Relaxed point defects in MgCd3Se4 (Pmn21)

Each is one defect in a periodic cell, named by the atoms that it adds and removes. Nearby atoms may have rearranged, and its site needn't be the most stable one. Unless it was free, the lattice is the bulk crystal's, which may come from another functional.

One Se vacancy (Cd18Mg6Se23, charge -2), relaxed in r2SCAN+rVV10:
47
Lattice="0 7.4201 -6.9893 8.5714 0 -6.9893 -8.5714 -7.4201 -6.9893" pbc="T T T"
Se -0.002 -1.377 -18.545
Cd -0.06 0.784 -16.647
Se 0.121 -6.246 -14.854
Se 2.075 -2.5 -14.854
Se 6.439 4.965 -14.862
Se -2.076 -2.488 -14.824
Se -3.958 1.402 -14.85
Se 3.876 1.358 -14.813
Mg 0.004 -0.998 -14.371
Cd -4.195 -1.09 -13.992
Cd -1.4 2.493 -13.98
Cd 1.351 2.559 -13.943
Cd -2.009 -4.978 -13.849
Se 0.002 -1.132 -11.692
Se 4.264 -1.205 -11.404
Se 6.363 2.368 -11.353
Se -4.282 -1.16 -11.32
Se -2.301 2.384 -11.308
Se 2.189 2.418 -11.284
Se 4.321 6.258 -11.332
Se -1.96 -5.056 -11.211
Se 1.97 -5.081 -11.248
Cd -2.064 -2.466 -10.595
Cd 2.059 -2.513 -10.631
Cd -6.443 -2.514 -10.529
Cd -0.058 1.246 -10.463
Mg 4.262 1.186 -10.475
Cd 2.175 4.925 -10.499
Cd 6.457 4.89 -10.501
Mg -4.134 -6.149 -10.428
Mg -4.441 1.278 -10.4
Se -2.109 -2.372 -7.916
Se 2.076 -2.357 -7.948
Se 4.352 1.301 -7.908
Se -0.084 1.271 -7.793
Se 2.181 5.029 -7.846
Cd -4.316 -1.166 -7.113
Mg -0.016 -1.191 -7.062
Mg 0.008 6.147 -7.078
Cd 4.25 -1.202 -7.015
Cd -2.393 2.437 -7.035
Cd 2.155 2.503 -7.005
Cd -6.246 -4.99 -6.884
Se -0.001 -1.298 -4.477
Se 2.276 2.368 -4.342
Cd -2.188 -2.536 -3.547
Cd 0.025 1.192 -3.526

One Se vacancy (Cd18Mg6Se23, charge -1, atomic moments summing to 0.5 μB), relaxed in r2SCAN+rVV10:
47
Lattice="0 7.4201 -6.9893 8.5714 0 -6.9893 -8.5714 -7.4201 -6.9893" pbc="T T T"
Se -0.002 -1.241 -18.395
Cd 0.02 1.04 -16.762
Se 3.966 1.297 -14.864
Se -4.013 1.376 -14.859
Se 0.092 -6.242 -14.831
Se -2.083 -2.453 -14.82
Se 2.102 -2.466 -14.833
Se 6.458 4.973 -14.828
Mg 0.016 -1.087 -14.236
Cd -1.48 2.389 -14.085
Cd 1.435 2.384 -14.117
Cd -4.25 -1.123 -14
Cd -2.05 -4.976 -13.877
Se 0.002 -1.146 -11.625
Se 4.285 -1.192 -11.37
Se -2.232 2.417 -11.394
Se 2.154 2.429 -11.418
Se -4.277 -1.165 -11.331
Se 6.358 2.403 -11.34
Se 4.286 6.254 -11.334
Se -2.009 -5.048 -11.219
Se 2.044 -5.049 -11.242
Cd -2.085 -2.467 -10.571
Cd 2.087 -2.477 -10.591
Cd -6.434 -2.498 -10.512
Mg 4.23 1.227 -10.51
Mg -4.349 1.272 -10.454
Cd -0.034 1.268 -10.459
Cd 2.138 4.909 -10.506
Cd 6.431 4.918 -10.503
Mg -4.189 -6.161 -10.439
Se -2.065 -2.455 -7.893
Se 2.05 -2.457 -7.912
Se 4.32 1.275 -7.926
Se -0.076 1.25 -7.806
Se 2.123 5.015 -7.839
Cd -4.254 -1.209 -7.062
Mg -0.005 -1.201 -7.051
Cd 4.23 -1.24 -7.017
Cd -2.355 2.449 -7.018
Cd 2.149 2.492 -6.993
Mg -0.002 6.18 -6.972
Cd -6.298 -4.982 -6.907
Se -0.006 -1.268 -4.474
Se 2.242 2.398 -4.33
Cd -2.156 -2.52 -3.519
Cd 0.005 1.203 -3.508

One interstitial Se atom (Cd18Mg6Se25, charge -2), loosely relaxed in r2SCAN+rVV10:
49
Lattice="0 7.4201 -6.9893 8.5714 0 -6.9893 -8.5714 -7.4201 -6.9893" pbc="T T T"
Se -0.08 -1.19 -18.392
Cd -0.046 1.338 -17.525
Se -4.307 1.207 -14.97
Se 4.351 1.248 -14.991
Se -0.073 -6.267 -14.867
Se 2.112 -2.545 -14.931
Se -0.046 1.197 -14.917
Se -1.958 -2.41 -14.835
Se 6.624 4.884 -14.719
Cd -2.235 -4.925 -14.063
Cd -2.154 2.437 -13.982
Cd -4.137 -1.243 -13.942
Mg 0.186 -1.181 -13.773
Cd 2.164 2.382 -13.818
Se 2.173 -0.062 -12.42
Se 4.382 6.331 -11.5
Se -2.313 -5.003 -11.41
Se 2.193 -4.94 -11.393
Se -2.061 2.233 -11.352
Se 6.211 2.412 -11.352
Se -4.455 -1.156 -11.331
Se -0.419 -1.595 -11.249
Se 2.163 2.879 -11.13
Se 4.748 -1.465 -11.005
Cd 2.168 -2.329 -10.664
Cd 0.205 0.988 -10.653
Mg 4.013 1.052 -10.746
Mg -4.361 -6.185 -10.537
Cd -6.565 -2.53 -10.544
Mg -4.281 1.275 -10.519
Cd 6.367 4.921 -10.491
Cd -1.711 4.653 -10.367
Cd 2.269 5.305 -10.355
Cd -2.542 -2.609 -10.269
Se 4.26 1.214 -8.104
Se 2.117 -2.553 -7.952
Se 0.064 1.102 -7.943
Se -2.167 -2.447 -7.676
Se 2.168 5.039 -7.726
Cd 4.31 -1.293 -7.218
Mg 0.075 -1.308 -7.079
Cd 2.165 2.443 -7.092
Cd -6.473 -4.995 -7.046
Cd -2.071 2.352 -7.003
Mg 0.05 6.205 -6.937
Cd -4.337 -1.219 -6.738
Se 0.092 -1.191 -4.509
Se 2.093 2.392 -4.42
Cd -0.165 1.237 -3.548

One interstitial Se atom (Cd18Mg6Se25, charge -1, atomic moments summing to 0.7 μB), loosely relaxed in r2SCAN+rVV10:
49
Lattice="0 7.4201 -6.9893 8.5714 0 -6.9893 -8.5714 -7.4201 -6.9893" pbc="T T T"
Se -0.061 -1.26 -18.416
Cd -0.039 1.244 -17.533
Se -4.311 1.208 -14.956
Se 4.365 1.286 -15.033
Se -0.041 -6.257 -14.862
Se 2.121 -2.493 -14.866
Se -0.023 1.21 -14.911
Se -1.944 -2.394 -14.796
Se 6.575 4.931 -14.765
Cd -2.197 -4.919 -14.063
Cd -4.17 -1.259 -13.97
Cd -2.157 2.438 -14.01
Cd 2.179 2.461 -13.946
Mg 0.196 -1.129 -13.774
Se 2.282 0.105 -12.385
Se -2.282 -5.06 -11.413
Se 2.182 -4.995 -11.375
Se -2.092 2.199 -11.386
Se 4.363 6.28 -11.429
Se -0.291 -1.559 -11.255
Se -4.404 -1.219 -11.342
Se 6.227 2.411 -11.345
Se 2.088 2.828 -11.196
Se 4.628 -1.483 -11.12
Mg 4.061 1.092 -10.695
Cd 2.164 -2.431 -10.579
Mg -4.29 1.213 -10.559
Mg -4.348 -6.204 -10.517
Cd -6.529 -2.533 -10.506
Cd 0.133 1.015 -10.544
Cd -1.845 4.603 -10.394
Cd 6.393 4.902 -10.44
Cd 2.174 5.304 -10.398
Cd -2.438 -2.652 -10.35
Se 4.271 1.232 -8.088
Se 2.12 -2.47 -7.898
Se 0.046 1.128 -7.877
Se 2.15 5.007 -7.78
Se -2.15 -2.457 -7.741
Mg 0.027 -1.29 -7.053
Cd 4.316 -1.237 -7.12
Cd 2.177 2.442 -7.052
Cd -6.455 -4.974 -7.024
Cd -2.09 2.418 -6.992
Mg 0.045 6.197 -6.971
Cd -4.297 -1.177 -6.865
Se -0.03 -1.225 -4.49
Se 2.111 2.383 -4.386
Cd -0.143 1.231 -3.536

Se in place of one Mg atom (Cd18Mg5Se25, charge -2), relaxed in r2SCAN+rVV10:
48
Lattice="0 7.4201 -6.9893 8.5714 0 -6.9893 -8.5714 -7.4201 -6.9893" pbc="T T T"
Se 0.047 -1.377 -18.471
Se 2.168 2.321 -18.33
Cd -0.096 1.067 -17.397
Se 0.339 2.539 -15.037
Se -4.595 1.136 -14.936
Se 6.561 4.897 -14.867
Se -0.037 -6.265 -14.815
Se 1.841 -2.318 -14.76
Se -0.71 0.272 -14.82
Se -2.024 -2.385 -14.741
Cd -4.281 -1.339 -13.972
Cd -2.367 2.232 -14.009
Cd -2.102 -4.846 -13.925
Cd 2.587 2.551 -13.806
Se 0.021 -1.432 -11.549
Se -2.227 -5.016 -11.289
Se -4.253 -1.273 -11.306
Se 4.243 -1.274 -11.289
Se -2.158 2.337 -11.347
Se 6.402 2.403 -11.334
Se 4.354 6.18 -11.293
Se 2.243 2.341 -11.215
Cd 0.003 0.959 -10.573
Mg -4.305 -6.234 -10.47
Mg 4.353 1.131 -10.455
Mg -4.293 1.166 -10.527
Cd 2.175 4.89 -10.502
Cd 2.034 -2.601 -10.394
Cd -2.039 -2.492 -10.372
Cd -6.383 -2.524 -10.331
Cd 6.5 4.902 -10.345
Se -4.119 1.16 -7.953
Se 0.05 0.993 -7.875
Se 4.369 1.285 -7.905
Se 2.081 4.875 -7.854
Se 2.306 -2.304 -7.755
Se -2.271 -2.544 -7.725
Cd -6.527 -4.771 -6.976
Mg -0.025 -1.475 -7.032
Cd -4.474 -1.336 -6.981
Cd -1.996 2.391 -6.993
Cd 2.127 2.364 -6.999
Mg 0.043 6.157 -7.02
Cd 4.503 -1.151 -6.941
Se 0.015 -1.323 -4.457
Se 2.184 2.398 -4.353
Cd -2.16 -2.564 -3.561
Cd 0.01 1.163 -3.478

Se in place of one Mg atom (Cd18Mg5Se25, charge +1, atomic moments summing to 0.6 μB), relaxed in r2SCAN+rVV10:
48
Lattice="0 7.4201 -6.9893 8.5714 0 -6.9893 -8.5714 -7.4201 -6.9893" pbc="T T T"
Se -0.005 -1.217 -18.463
Cd 0.007 1.235 -17.461
Se -4.256 1.27 -14.983
Se 4.306 1.308 -14.951
Se 0.022 -6.22 -14.864
Se -2.258 -2.507 -14.855
Se 2.248 -2.463 -14.908
Se 6.482 4.994 -14.857
Se 0.024 1.151 -14.835
Cd -2.169 -5.053 -14.006
Cd -4.405 -1.134 -13.96
Cd -2.101 2.448 -14.009
Cd 2.138 2.484 -14.016
Se -0.034 -1.742 -13.821
Se -2.179 -5 -11.37
Se 2.19 -4.99 -11.373
Se -0.019 -1.217 -11.371
Se 4.287 -1.156 -11.365
Se -2.222 2.473 -11.374
Se 2.216 2.464 -11.373
Se 4.28 6.242 -11.366
Se -4.281 -1.16 -11.332
Se 6.391 2.451 -11.343
Cd -6.458 -2.473 -10.602
Cd 6.436 4.968 -10.579
Mg -4.288 -6.188 -10.546
Cd -2.217 -2.541 -10.481
Cd 2.209 -2.517 -10.511
Mg -4.284 1.258 -10.503
Mg 4.288 1.254 -10.521
Cd -0.007 1.389 -10.517
Cd 2.133 4.961 -10.514
Se 4.248 1.229 -7.973
Se -2.071 -2.461 -7.859
Se 2.083 -2.435 -7.889
Se -0.005 1.177 -7.889
Se 2.075 4.975 -7.869
Cd -6.394 -4.975 -7.02
Mg 0.009 -1.226 -7.033
Cd 4.28 -1.242 -7.026
Cd -4.18 -1.127 -7.003
Cd -2.114 2.504 -7.001
Cd 2.129 2.473 -7.016
Mg -0.006 6.203 -7.045
Se 0 -1.247 -4.485
Se 2.192 2.435 -4.372
Cd -2.142 -2.449 -3.52
Cd 0.001 1.214 -3.532

Se in place of one Mg atom (Cd18Mg5Se25, charge -1, atomic moments summing to 0.6 μB), loosely relaxed in r2SCAN+rVV10:
48
Lattice="0 7.4201 -6.9893 8.5714 0 -6.9893 -8.5714 -7.4201 -6.9893" pbc="T T T"
Se 0.019 -1.437 -18.541
Se 2.189 2.346 -18.321
Cd -0.031 1.014 -17.575
Se 0.1 2.099 -15.041
Se -0.41 -0.336 -14.881
Se -4.289 1.24 -14.875
Se 4.298 1.25 -14.925
Se 6.477 4.942 -14.852
Se 0.047 -6.263 -14.822
Se -2.11 -2.519 -14.827
Se 1.916 -2.368 -14.806
Cd -2.07 -4.963 -13.904
Cd -4.242 -1.265 -13.944
Cd -2.241 2.566 -13.884
Cd 2.363 2.588 -13.78
Se 0.02 -1.409 -11.559
Se 6.383 2.358 -11.36
Se -2.189 -5.03 -11.275
Se -4.238 -1.267 -11.295
Se 4.22 -1.278 -11.286
Se -2.146 2.341 -11.268
Se 4.32 6.202 -11.304
Se 2.211 2.352 -11.193
Cd 0.018 0.947 -10.506
Mg 4.329 1.133 -10.46
Mg -4.295 1.163 -10.508
Cd 2.172 4.897 -10.475
Cd 6.442 4.858 -10.451
Mg -4.27 -6.228 -10.446
Cd 2.015 -2.57 -10.399
Cd -6.395 -2.52 -10.41
Cd -2.021 -2.495 -10.394
Se 4.35 1.275 -7.91
Se 2.158 -2.359 -7.754
Se 0.05 1.146 -7.837
Se 2.131 4.952 -7.838
Se -2.199 -2.336 -7.747
Mg 0.016 6.141 -7.085
Cd -6.424 -4.849 -6.977
Mg -0.015 -1.256 -6.961
Cd -4.468 -1.225 -6.957
Cd 4.358 -1.171 -6.96
Cd -2.095 2.432 -7.018
Cd 2.178 2.454 -6.969
Se 0.005 -1.313 -4.404
Se 2.216 2.386 -4.321
Cd -2.178 -2.544 -3.528
Cd 0.01 1.185 -3.491

Mg in place of one Se atom (Cd18Mg7Se23, charge +2), relaxed in r2SCAN+rVV10:
48
Lattice="0 7.4201 -6.9893 8.5714 0 -6.9893 -8.5714 -7.4201 -6.9893" pbc="T T T"
Se 0.05 -0.942 -18.244
Cd 0.698 1.692 -17.559
Se -3.953 1.109 -15.075
Se 0.076 1.355 -14.945
Se -1.963 -2.481 -14.754
Se 4.247 1.199 -14.753
Se 0.027 -6.127 -14.653
Se 6.602 4.946 -14.711
Se 2.01 -2.529 -14.632
Cd -2.423 -5.016 -14.097
Mg -0.013 -0.947 -14.051
Cd -4.217 -1.284 -13.934
Cd -2.046 2.566 -13.931
Cd 2.138 2.537 -13.806
Mg 0.188 -3.815 -12.909
Se 0.076 -1.426 -11.496
Se -1.925 -4.883 -11.442
Se -4.351 -1.128 -11.283
Se -2.137 2.377 -11.286
Se 4.312 6.165 -11.318
Se 4.157 -1.449 -11.154
Se 2.223 2.379 -11.196
Se 6.369 2.438 -11.189
Mg -4.019 -6.239 -10.666
Cd 2.093 -3.177 -10.515
Cd -2.195 -2.407 -10.46
Mg 4.276 1.056 -10.454
Cd 6.523 5.016 -10.456
Cd -6.526 -2.389 -10.424
Cd 0.055 1.127 -10.406
Cd 2.171 4.9 -10.365
Mg -4.079 1.152 -10.261
Cd -6.184 -5.097 -8.223
Se 2.096 -2.494 -7.902
Se 4.123 1.096 -7.882
Se -2.119 -2.392 -7.816
Se -0.028 1.112 -7.757
Se 2.123 4.982 -7.71
Cd 4.31 -1.421 -6.974
Mg 0.044 -1.306 -6.931
Cd -2.142 2.438 -6.865
Cd 2.061 2.465 -6.919
Cd -4.277 -1.287 -6.779
Mg 0.067 6.23 -6.813
Se 0.031 -1.309 -4.355
Se 2.273 2.441 -4.159
Cd -0.039 1.16 -3.458
Cd -2.121 -2.522 -3.386

Mg in place of one Se atom (Cd18Mg7Se23, charge +4), relaxed in r2SCAN+rVV10:
48
Lattice="0 7.4201 -6.9893 8.5714 0 -6.9893 -8.5714 -7.4201 -6.9893" pbc="T T T"
Se 0.09 -1.238 -18.1
Cd 0.03 1.383 -17.317
Mg 0.19 -1.315 -15.384
Se 4.302 1.317 -14.892
Se -4.105 1.218 -14.803
Se 0.088 -6.293 -14.73
Se 6.505 4.93 -14.738
Se -2.026 -2.328 -14.593
Se -0.081 1.139 -14.599
Cd -4.574 -1.42 -14.36
Cd -2.039 -4.967 -13.98
Cd 2.173 2.44 -13.873
Mg -2.197 0.069 -13.233
Se -4.156 -1.102 -11.617
Se -2.156 2.242 -11.449
Se -2.168 -5.085 -11.323
Se 2.22 -5.004 -11.306
Se 4.413 -1.23 -11.288
Se 2.3 2.286 -11.267
Se 6.468 2.357 -11.168
Se 4.328 6.131 -11.198
Cd -6.222 -2.612 -10.628
Cd 2.158 4.818 -10.516
Mg -4.226 -6.311 -10.411
Cd -2.628 -2.772 -10.375
Mg -4.304 1.178 -10.417
Cd 6.417 4.825 -10.38
Mg 4.391 1.15 -10.325
Cd 2.683 -2.743 -10.175
Cd 0.063 1.73 -10.185
Se -6.242 -2.53 -7.953
Se -2.075 -2.129 -7.947
Se 1.843 4.813 -7.857
Se 4.37 1.223 -7.806
Se 2.147 -2.471 -7.696
Se -0.01 1.214 -7.701
Cd -2.099 -4.492 -7.07
Cd -6.368 -4.979 -6.973
Mg 0.096 -1.192 -6.978
Cd 4.365 -1.242 -6.86
Cd -4.325 -1.09 -6.903
Cd 2.216 2.37 -6.888
Cd -2.153 2.482 -6.798
Mg -0.051 6.182 -6.796
Se 0.054 -1.346 -4.447
Se 2.276 2.305 -4.263
Cd -2.027 -2.491 -3.39
Cd 0.076 1.093 -3.405

Mg in place of one Se atom (Cd18Mg7Se23, charge -2), relaxed in r2SCAN+rVV10:
48
Lattice="0 7.4201 -6.9893 8.5714 0 -6.9893 -8.5714 -7.4201 -6.9893" pbc="T T T"
Se 0.068 -1.321 -18.559
Cd 0.311 0.854 -16.831
Se 0.081 -6.241 -14.914
Se -2.029 -2.552 -14.903
Se 2.008 -2.332 -14.879
Se 3.838 1.296 -14.763
Se 6.536 5.003 -14.792
Mg -0.146 -0.858 -14.4
Cd 1.07 2.504 -14.164
Cd -4.05 -1.038 -14.086
Cd -2.036 -5.001 -13.894
Cd -1.482 1.113 -12.899
Se 0.146 -1.204 -11.603
Se 6.381 2.386 -11.49
Se 2.121 -5.053 -11.378
Se 4.337 -1.226 -11.411
Se -4.253 -1.122 -11.398
Se 2.19 2.384 -11.413
Se 4.353 6.236 -11.346
Se -2.002 -5.002 -11.183
Cd -2.039 -2.354 -10.63
Mg 4.293 1.218 -10.573
Se -2.163 2.357 -10.633
Cd 6.516 4.877 -10.585
Mg -4.209 -6.176 -10.542
Cd -6.388 -2.486 -10.534
Cd 2.19 -2.549 -10.502
Cd 2.232 4.837 -10.514
Mg -4.422 1.232 -10.309
Cd 0.238 1.116 -10.203
Mg -1.623 -5.082 -8.343
Se -4.165 -5.959 -8.001
Se 4.353 1.323 -7.986
Se -2.049 -2.48 -7.943
Se 2.213 -2.405 -7.87
Se 2.281 5.052 -7.869
Se 0.031 1.164 -7.601
Cd -2.369 2.393 -7.251
Cd -4.258 -1.208 -7.125
Mg 0.12 6.17 -7.098
Cd -6.396 -4.84 -7.026
Mg 0.073 -1.339 -7.039
Cd 4.337 -1.152 -7.02
Cd 2.22 2.549 -7.001
Se 0.075 -1.323 -4.46
Se 2.249 2.416 -4.357
Cd -0.009 1.2 -3.607
Cd -2.107 -2.433 -3.475

Mg in place of one Se atom (Cd18Mg7Se23, charge -4), relaxed in r2SCAN+rVV10:
48
Lattice="0 7.4201 -6.9893 8.5714 0 -6.9893 -8.5714 -7.4201 -6.9893" pbc="T T T"
Se -0.029 -1.13 -18.37
Se 2.054 2.284 -18.156
Cd 0.052 0.757 -15.962
Se 4.265 1.494 -14.992
Se -4.257 1.268 -14.873
Cd 1.725 2.727 -14.865
Se 6.519 5.029 -14.866
Se -0.014 -6.264 -14.844
Se -2.133 -2.652 -14.822
Se 2.151 -2.643 -14.84
Mg 0.013 -1.392 -14.208
Cd -4.189 -1.188 -14.005
Cd -2.129 -5.069 -13.719
Mg -0.021 1.368 -13.167
Se -0.037 -1.236 -11.542
Se 2.038 2.305 -11.467
Se 4.296 -1.181 -11.397
Se -2.055 2.31 -11.428
Se -4.282 -1.195 -11.344
Se 6.32 2.41 -11.311
Se 4.279 6.227 -11.305
Se -2.018 -5.161 -11.107
Cd 2.12 -2.551 -10.67
Mg -4.241 1.273 -10.554
Cd -2.133 -2.577 -10.542
Cd -6.503 -2.421 -10.509
Mg 4.159 1.227 -10.542
Cd 2.171 4.768 -10.51
Cd 6.482 4.943 -10.496
Mg -4.238 -6.191 -10.414
Cd -0.008 1.135 -10.142
Se 2.153 -2.012 -8.024
Se 4.316 1.334 -7.992
Cd -1.733 -4.724 -7.856
Se -2.249 -2.019 -7.915
Se 2.121 5.013 -7.83
Se 0.054 1.235 -7.567
Cd -4.533 -0.946 -7.064
Mg -0.029 -1.269 -6.981
Cd 4.376 -1.123 -6.96
Cd -2.175 2.535 -6.979
Cd 2.255 2.546 -6.916
Mg 0.025 6.193 -6.929
Cd -6.394 -5.109 -6.796
Se 0.025 -1.319 -4.421
Se 2.22 2.429 -4.283
Cd -2.166 -2.614 -3.582
Cd -0.024 1.184 -3.514

Mg in place of one Se atom (Cd18Mg7Se23, charge +3, atomic moments summing to 0.3 μB), relaxed in r2SCAN+rVV10:
48
Lattice="0 7.4201 -6.9893 8.5714 0 -6.9893 -8.5714 -7.4201 -6.9893" pbc="T T T"
Se 0.041 -1.096 -18.285
Cd 0.23 1.47 -17.566
Se -3.932 1.087 -15.072
Se 0.077 1.41 -14.939
Se -1.925 -2.506 -14.746
Se 4.299 1.206 -14.746
Se 6.602 4.934 -14.678
Se 0.047 -6.134 -14.615
Se 2.028 -2.534 -14.613
Mg 0.024 -0.924 -14.145
Cd -4.193 -1.307 -13.939
Cd -2.079 2.571 -13.915
Cd 2.197 2.517 -13.847
Mg 0.034 -3.757 -13.029
Se -0.025 -1.389 -11.559
Se -2.047 -4.858 -11.545
Se -4.355 -1.145 -11.296
Se -2.097 2.399 -11.29
Se 4.316 6.139 -11.29
Se 4.29 -1.389 -11.202
Se 2.243 2.367 -11.243
Se 6.411 2.395 -11.167
Se -6.295 -4.991 -11.13
Mg -4.063 -6.267 -10.66
Mg 4.297 1.087 -10.473
Cd 6.496 4.947 -10.46
Cd 2.066 -2.538 -10.391
Cd -6.483 -2.419 -10.381
Cd -2.24 -2.438 -10.426
Cd 0.082 1.174 -10.404
Cd 2.176 4.865 -10.37
Mg -3.892 1.051 -10.208
Cd -6.157 -5.111 -8.164
Se 4.059 1.067 -7.914
Se 2.092 -2.468 -7.795
Se -2.098 -2.397 -7.814
Se -0.005 1.114 -7.766
Se 2.156 4.966 -7.722
Cd 6.134 2.336 -7.275
Cd 4.345 -1.395 -6.931
Mg 0.02 -1.273 -6.881
Cd 2.058 2.478 -6.877
Mg 0.093 6.198 -6.858
Cd -4.262 -1.283 -6.828
Cd -2.091 2.43 -6.831
Se 0.046 -1.316 -4.324
Cd 0.007 1.139 -3.424
Cd -2.063 -2.544 -3.324

Mg in place of one Se atom (Cd18Mg7Se23, charge -1, atomic moments summing to 0.4 μB), relaxed in r2SCAN+rVV10:
48
Lattice="0 7.4201 -6.9893 8.5714 0 -6.9893 -8.5714 -7.4201 -6.9893" pbc="T T T"
Se 0.058 -1.176 -18.426
Cd 0.352 1.109 -16.964
Se 0.004 -6.197 -14.886
Se -2.006 -2.38 -14.859
Se 2.034 -2.274 -14.866
Se 4.138 1.172 -14.811
Se 6.514 5.04 -14.723
Cd 1.5 2.079 -14.438
Mg -0.043 -0.797 -14.215
Cd -4.218 -1.126 -14.109
Cd -2.134 -4.908 -13.966
Cd -1.304 1.375 -12.883
Se 0.086 -1.182 -11.544
Se 2.16 2.389 -11.526
Se 2.26 -4.998 -11.439
Se 4.338 -1.194 -11.369
Se -4.225 -1.121 -11.423
Se 6.384 2.461 -11.431
Se 4.284 6.208 -11.374
Se -2.056 -5.031 -11.233
Mg -4.302 -6.208 -10.602
Cd -2.072 -2.405 -10.598
Mg 4.266 1.274 -10.603
Se -2.072 2.425 -10.602
Cd 2.183 -2.515 -10.525
Cd -6.378 -2.414 -10.526
Cd 2.168 4.816 -10.53
Cd 6.487 4.956 -10.546
Mg -4.301 1.232 -10.375
Cd 0.304 1.142 -10.162
Mg -1.888 -5.25 -8.454
Se -4.323 -6.069 -8.054
Se 4.307 1.255 -8.001
Se -2.011 -2.667 -7.911
Se 2.112 -2.635 -7.878
Se 2.139 5.009 -7.873
Se 0.087 1.075 -7.581
Cd -2.208 2.436 -7.178
Cd -6.468 -4.806 -7.083
Cd -4.18 -1.337 -7.054
Mg 0.053 -1.42 -7.012
Cd 4.216 -1.251 -7.042
Cd 2.227 2.526 -6.972
Mg 0.064 6.246 -6.991
Se 0.049 -1.278 -4.448
Se 2.204 2.49 -4.338
Cd -0.022 1.233 -3.575
Cd -2.1 -2.369 -3.403

Mg in place of one Se atom (Cd18Mg7Se23, charge -3, atomic moments summing to 0.4 μB), relaxed in r2SCAN+rVV10:
48
Lattice="0 7.4201 -6.9893 8.5714 0 -6.9893 -8.5714 -7.4201 -6.9893" pbc="T T T"
Se -0.037 -1.161 -18.407
Se 2.029 2.339 -18.139
Cd 0.049 0.765 -15.977
Se 4.287 1.459 -14.972
Se -4.316 1.262 -14.88
Se 6.499 5.014 -14.864
Se -0.016 -6.279 -14.832
Se -2.156 -2.651 -14.814
Se 2.164 -2.628 -14.826
Cd 1.782 2.687 -14.827
Mg -0.001 -1.399 -14.293
Cd -4.22 -1.19 -14.017
Cd -2.103 -5.068 -13.706
Mg -0.003 1.428 -13.122
Se -0.029 -1.111 -11.641
Se -4.334 -1.158 -11.361
Se 4.336 -1.184 -11.429
Se -2.057 2.32 -11.364
Se 2.06 2.305 -11.396
Se 6.327 2.404 -11.297
Se 4.275 6.22 -11.313
Se -2.011 -5.095 -11.088
Cd 2.115 -2.483 -10.74
Cd -2.145 -2.488 -10.642
Cd -6.521 -2.432 -10.496
Mg 4.192 1.201 -10.506
Mg -4.27 1.299 -10.536
Cd 2.154 4.795 -10.517
Cd 6.479 4.937 -10.493
Mg -4.23 -6.182 -10.425
Cd -0.005 1.183 -10.073
Se 2.136 -2.045 -8.08
Se -2.188 -2.101 -7.992
Se 4.345 1.305 -7.95
Se 2.119 4.981 -7.852
Cd -1.83 -4.816 -7.76
Se 0.062 1.217 -7.515
Cd -4.429 -1.008 -7.111
Mg -0.017 -1.294 -6.991
Cd 4.335 -1.167 -6.972
Cd -2.167 2.53 -6.963
Mg 0.024 6.162 -6.955
Cd 2.276 2.529 -6.901
Cd -6.429 -5.094 -6.783
Se 0.019 -1.314 -4.43
Se 2.22 2.427 -4.271
Cd -2.153 -2.601 -3.561
Cd -0.019 1.189 -3.5

Cd in place of one Se atom (Cd19Mg6Se23, charge +2), loosely relaxed in r2SCAN+rVV10:
48
Lattice="0 7.4201 -6.9893 8.5714 0 -6.9893 -8.5714 -7.4201 -6.9893" pbc="T T T"
Se 0.004 -1.26 -18.12
Cd -0.011 1.386 -17.388
Mg 0.019 -1.255 -15.437
Se -4.289 1.288 -14.944
Se 4.295 1.273 -14.914
Se 2.132 -2.43 -14.785
Se 0.012 -6.313 -14.742
Se -2.066 -2.444 -14.723
Se 0.001 1.151 -14.69
Se 6.507 4.985 -14.733
Cd -4.304 -1.188 -14.08
Cd -2.123 -4.99 -14.014
Cd -2.178 2.48 -13.969
Cd 2.177 2.479 -13.954
Cd -0.006 -1.177 -12.078
Se 2.174 -4.953 -11.353
Se -4.238 -1.105 -11.411
Se -2.187 -4.958 -11.349
Se 4.277 -1.199 -11.312
Se 2.213 2.417 -11.313
Se 6.401 2.35 -11.284
Se -2.211 2.451 -11.326
Se 4.254 6.216 -11.3
Mg -4.284 -6.2 -10.501
Cd -6.244 -2.556 -10.502
Mg -4.301 1.263 -10.461
Cd -2.309 -2.531 -10.403
Cd 2.25 -2.532 -10.394
Mg 4.286 1.206 -10.436
Cd 6.267 4.805 -10.44
Cd 2.105 4.94 -10.422
Cd -0.011 1.489 -10.341
Se 4.278 1.238 -7.896
Se -2.082 -2.431 -7.82
Se 2.076 -2.44 -7.81
Se 0.002 1.175 -7.784
Se 2.061 4.981 -7.768
Cd -6.451 -4.955 -7.026
Cd -4.258 -1.17 -6.965
Mg 0.002 -1.232 -6.97
Cd 4.293 -1.231 -6.959
Cd -2.147 2.481 -6.933
Cd 2.164 2.479 -6.95
Mg 0.006 6.158 -6.796
Se -0.013 -1.287 -4.423
Se 2.177 2.393 -4.311
Cd -2.13 -2.461 -3.402
Cd 0.015 1.147 -3.407
